Relaxed crystal structures

CsAgClF2 (I4/mcm), relaxed in r2SCAN:
{"group": "I4/mcm", "cell": {"a": 6.794, "c": 9.654}, "sites": [["Cs", "4a", 0, 0, 0.25], ["Ag", "4d", 0, 0.5, 0], ["Cl", "4b", 0, 0.5, 0.25], ["F", "8h", 0.2139, 0.7139, 0]]}

CsClF2 (I4/mcm), relaxed in r2SCAN:
{"group": "I4/mcm", "cell": {"a": 6.869, "c": 7.894}, "sites": [["Cs", "4a", 0, 0, 0.25], ["Cl", "4d", 0, 0.5, 0], ["F", "8h", 0.1928, 0.6928, 0]]}

Cs3MgCl5 (I4/mcm), relaxed in r2SCAN:
{"group": "I4/mcm", "cell": {"a": 9.238, "c": 14.911}, "sites": [["Cs", "4a", 0, 0, 0.25], ["Cs", "8h", 0.6634, 0.1634, 0], ["Mg", "4b", 0, 0.5, 0.25], ["Cl", "4c", 0, 0, 0], ["Cl", "16l", 0.1423, 0.6423, 0.1562]]}

Cs2ClF (P4/mmm), relaxed in r2SCAN:
{"group": "P4/mmm", "cell": {"a": 5.715, "c": 4.428}, "sites": [["Cs", "2e", 0, 0.5, 0.5], ["Cl", "1a", 0, 0, 0], ["F", "1d", 0.5, 0.5, 0.5]]}

Cs2(BF4)Cl (I4/mcm), relaxed in r2SCAN:
{"group": "I4/mcm", "cell": {"a": 9.27, "c": 9.709}, "sites": [["Cs", "8h", 0.704, 0.204, 0], ["B", "4b", 0, 0.5, 0.25], ["Cl", "4c", 0, 0, 0], ["F", "16l", 0.0874, 0.5874, 0.1667]]}

Cs2ClF2 (I4/mcm), relaxed in r2SCAN:
{"group": "I4/mcm", "cell": {"a": 11.555, "c": 9.176}, "sites": [["Cs", "16j", 0.2428, 0, 0.25], ["F", "8e", 0.25, 0.25, 0.25], ["Cl", "4c", 0, 0, 0], ["Cl", "4d", 0, 0.5, 0], ["F", "8h", 0.1133, 0.6133, 0]]}

CsClF (I4/mcm), relaxed in r2SCAN:
{"group": "I4/mcm", "cell": {"a": 6.547, "c": 16.073}, "sites": [["Cs", "8f", 0, 0, 0.1274], ["Cl", "4d", 0, 0.5, 0], ["Cl", "4b", 0, 0.5, 0.25], ["F", "8h", 0.201, 0.701, 0]]}

Cs3Cl3F4 (I4/mcm), relaxed in r2SCAN:
{"group": "I4/mcm", "cell": {"a": 6.671, "c": 24.008}, "sites": [["Cs", "4a", 0, 0, 0.25], ["Cs", "8f", 0, 0, 0.0821], ["Cl", "4d", 0, 0.5, 0], ["Cl", "8g", 0, 0.5, 0.1663], ["F", "16l", 0.1978, 0.6978, 0.166]]}

CsSn2Cl5 (I4/mcm), relaxed in r2SCAN:
{"group": "I4/mcm", "cell": {"a": 8.182, "c": 15.144}, "sites": [["Cs", "4a", 0, 0, 0.25], ["Sn", "8h", 0.1828, 0.6828, 0], ["Cl", "4c", 0, 0, 0], ["Cl", "16l", 0.1656, 0.6656, 0.3763]]}

Cs2AlClF4 (I4/mcm), relaxed in r2SCAN:
{"group": "I4/mcm", "cell": {"a": 9.344, "c": 10.83}, "sites": [["Cs", "8h", 0.7077, 0.2077, 0], ["Al", "4b", 0, 0.5, 0.25], ["Cl", "4c", 0, 0, 0], ["F", "16l", 0.1022, 0.6022, 0.1581]]}

Cs2(BF4)Cl (I4/mcm), relaxed in r2SCAN:
{"group": "I4/mcm", "cell": {"a": 8.969, "c": 9.113}, "sites": [["Cs", "8h", 0.7086, 0.2086, 0], ["B", "4b", 0, 0.5, 0.25], ["Cl", "4a", 0, 0, 0.25], ["F", "16l", 0.09, 0.59, 0.1615]]}

Cs2(BF4)Cl (I4/mcm), relaxed in PBEsol:
{"group": "I4/mcm", "cell": {"a": 8.927, "c": 9.111}, "sites": [["Cs", "8h", 0.7089, 0.2089, 0], ["B", "4b", 0, 0.5, 0.25], ["Cl", "4a", 0, 0, 0.25], ["F", "16l", 0.0907, 0.5907, 0.1611]]}

CsClF2 (Ibam), relaxed in r2SCAN:
{"group": "Ibam", "cell": {"a": 7.267, "b": 6.472, "c": 7.893}, "sites": [["Cs", "4a", 0, 0, 0.25], ["Cl", "4d", 0, 0.5, 0], ["F", "8j", 0.1995, 0.683, 0]]}
